Relaxed point defects in RbSmS2 (R-3m)

Each is one defect in a periodic cell, named by the atoms that it adds and removes. Nearby atoms may have rearranged, and its site needn't be the most stable one. Unless it was free, the lattice is the bulk crystal's, which may come from another functional.

Sm in place of one S atom (Rb12S23Sm13, charge +2, atomic moments summing to 1.5 μB), relaxed in r2SCAN:
48
Lattice="-8.3086 2.3985 -7.6744 -2.0772 -8.3947 -7.6744 -10.3858 1.1992 7.6744" pbc="T T T"
S -12.284 -4.906 -12.792
Sm -10.108 -3.301 -11.934
S -12.322 -2.476 -10.064
S -8.347 -2.419 -10.02
S -6.29 -6.015 -9.931
Sm -11.857 -5.147 -9.897
Rb -16.532 -4.836 -7.67
Rb -14.602 -1.267 -7.695
Rb -10.35 -1.28 -7.704
Rb -8.301 -4.785 -7.612
Rb -4.148 -4.833 -7.643
Rb -12.625 -4.657 -7.065
S -12.64 -0.181 -5.453
S -18.57 -3.641 -5.374
S -8.202 -0.088 -5.379
S -8.29 -7.228 -5.321
S -6.176 -3.614 -5.327
S -14.604 -3.597 -5.164
S -10.357 -3.591 -5.244
Sm -10.493 0.801 -4.251
Sm -6.242 -5.999 -3.923
Sm -6.141 1.149 -3.866
Sm -10.343 -6.008 -3.779
Sm -8.239 -2.445 -3.808
Sm -4.133 -2.37 -3.815
Sm -14.556 1.151 -3.845
Sm -14.548 -6.013 -3.694
Sm -12.488 -2.467 -3.704
Sm -16.6 -2.393 -3.737
S -10.337 -1.173 -2.359
S -12.32 2.318 -2.403
S -8.23 -4.85 -2.334
S -14.512 -1.192 -2.27
S -6.205 -1.192 -2.313
S -2.066 -1.23 -2.274
S -16.549 2.381 -2.304
S -12.429 -4.831 -2.243
Rb -10.287 -3.564 -0.037
Rb -16.561 -0.036 0.004
Rb -4.138 -0.017 0.029
Rb -12.415 0.093 -0.023
Rb -18.623 3.546 0.021
Rb -8.293 -0.04 0.062
S -12.432 -2.15 2.214
S -8.314 -2.417 2.389
S -14.504 1.217 2.378
S -10.38 1.218 2.426
Sm -10.329 -1.139 3.891

Sm in place of one S atom (Rb12S23Sm13, charge +4, atomic moments summing to 0.3 μB), loosely relaxed in r2SCAN:
48
Lattice="-8.3086 2.3985 -7.6744 -2.0772 -8.3947 -7.6744 -10.3858 1.1992 7.6744" pbc="T T T"
S -12.197 -4.95 -12.721
Sm -10.039 -3.196 -11.902
Sm -11.993 -5.067 -10.122
S -12.316 -2.509 -10.008
S -8.336 -2.406 -10.009
S -6.283 -6.029 -9.94
Rb -4.141 -4.823 -7.656
Rb -14.62 -1.272 -7.689
Rb -10.313 -1.277 -7.693
Rb -16.55 -4.809 -7.648
Rb -8.292 -4.78 -7.626
Rb -12.569 -4.683 -7.098
S -12.621 -0.216 -5.469
S -8.289 -7.24 -5.327
S -18.607 -3.623 -5.332
S -6.162 -3.612 -5.324
S -8.239 -0.045 -5.333
S -14.59 -3.622 -5.185
S -10.347 -3.594 -5.23
Sm -10.57 0.7 -4.24
Sm -6.399 -5.915 -3.958
Sm -14.623 1.11 -3.855
Sm -6.097 1.137 -3.882
Sm -10.379 -6.011 -3.769
Sm -8.24 -2.411 -3.805
Sm -4.129 -2.317 -3.817
Sm -14.523 -6.017 -3.689
Sm -12.51 -2.521 -3.697
Sm -16.573 -2.412 -3.733
S -10.358 -1.175 -2.352
S -12.293 2.338 -2.363
S -8.244 -4.834 -2.339
S -2.063 -1.25 -2.279
S -14.508 -1.187 -2.272
S -6.182 -1.184 -2.318
S -16.523 2.384 -2.291
S -12.427 -4.851 -2.225
Rb -10.279 -3.577 -0.044
Rb -16.572 -0.025 0.01
Rb -4.129 -0.031 0.014
Rb -12.418 0.082 -0.018
Rb -18.615 3.537 0.025
Rb -8.292 -0.058 0.057
S -12.39 -2.165 2.21
S -8.318 -2.427 2.386
S -14.493 1.204 2.376
S -10.367 1.216 2.414
Sm -10.293 -1.1 3.909

Sm in place of one S atom (Rb12S23Sm13, charge -2, atomic moments summing to 0.6 μB), loosely relaxed in r2SCAN:
48
Lattice="-8.3086 2.3985 -7.6744 -2.0772 -8.3947 -7.6744 -10.3858 1.1992 7.6744" pbc="T T T"
Sm -10.388 -3.665 -11.562
S -6.198 -5.989 -9.965
S -12.462 -2.403 -10.008
S -8.284 -2.366 -9.963
Sm -10.469 -5.997 -9.466
Rb -16.632 -4.802 -7.675
Rb -14.565 -1.221 -7.67
Rb -10.41 -1.249 -7.686
Rb -8.316 2.393 -7.657
Rb -12.723 -4.655 -7.51
Rb -8.085 -4.658 -7.531
S -4.23 -7.151 -5.465
S -8.305 -0.091 -5.464
S -18.635 -3.566 -5.42
S -12.499 -0.022 -5.384
S -8.321 -7.199 -5.339
S -14.583 -3.574 -5.27
S -10.397 -3.604 -5.334
S -6.186 -3.577 -5.298
Sm -10.308 1.247 -3.901
Sm -6.311 1.226 -3.868
Sm -14.582 -5.995 -3.808
Sm -10.386 -5.996 -3.837
Sm -6.191 -6.021 -3.835
Sm -16.67 -2.425 -3.781
Sm -12.434 -2.354 -3.816
Sm -8.303 -2.353 -3.835
Sm -4.146 -2.393 -3.815
Sm -14.484 1.204 -3.817
S -12.461 -4.796 -2.33
S -8.306 -4.794 -2.332
S -14.518 -1.185 -2.309
S -10.377 -1.223 -2.318
S -6.218 -1.234 -2.333
S -2.074 -1.2 -2.304
S -16.614 2.406 -2.329
S -12.495 2.427 -2.309
Rb -14.503 -3.558 0.007
Rb -10.396 -3.604 -0.002
Rb -16.562 0.014 0.006
Rb -12.407 0.033 -0.016
Rb -4.212 0.004 -0.015
Rb -8.304 -0.279 0.147
S -12.449 -2.376 2.313
S -14.515 1.194 2.311
S -8.307 -2.443 2.395
S -10.388 1.196 2.351
Sm -10.397 -1.235 3.866

Sm in place of one Rb atom (Rb11S24Sm13, charge +2), relaxed in r2SCAN:
48
Lattice="-8.3086 2.3985 -7.6744 -2.0772 -8.3947 -7.6744 -10.3858 1.1992 7.6744" pbc="T T T"
Sm -10.377 -3.6 -11.626
S -10.388 -5.999 -10.141
S -6.311 -5.964 -10.072
S -12.464 -2.47 -10.095
S -8.321 -2.488 -10.072
Rb -16.446 -4.81 -7.664
Rb -12.436 -4.846 -7.676
Rb -8.366 -4.831 -7.699
Rb -4.216 -4.695 -7.675
Rb -10.462 -1.356 -7.686
Rb -6.173 -1.302 -7.677
S -3.996 -7.295 -5.689
S -18.848 -3.687 -5.696
S -8.315 0.178 -5.683
S -8.384 -7.214 -5.255
S -10.44 -3.655 -5.257
S -14.479 -3.635 -5.253
S -6.224 -3.593 -5.336
S -12.521 -0.033 -5.32
Sm -10.363 1.213 -3.954
Sm -6.227 1.208 -3.951
Sm -6.27 -5.99 -3.874
Sm -16.582 -2.378 -3.86
Sm -8.324 -2.435 -3.875
Sm -12.449 -2.358 -3.806
Sm -4.197 -2.425 -3.82
Sm -14.501 1.19 -3.804
Sm -14.545 -6.009 -3.728
Sm -10.412 -6.011 -3.725
S -8.254 -4.768 -2.362
S -6.294 -1.166 -2.423
S -10.333 -1.145 -2.42
S -12.391 2.416 -2.42
S -14.55 -1.208 -2.343
S -12.46 -4.985 -1.986
S -1.918 -1.109 -1.973
S -16.774 2.494 -1.99
Rb -6.233 -3.599 -0.003
Rb -10.31 -3.444 0.009
Rb -12.408 0.031 0.02
Rb -8.337 0.047 -0.001
Rb -4.328 0.011 -0.011
S -12.453 -2.31 2.395
S -8.308 -2.329 2.419
S -14.459 1.162 2.396
S -10.386 1.198 2.463
Sm -10.396 -1.2 3.946
Sm -10.385 1.198 7.662
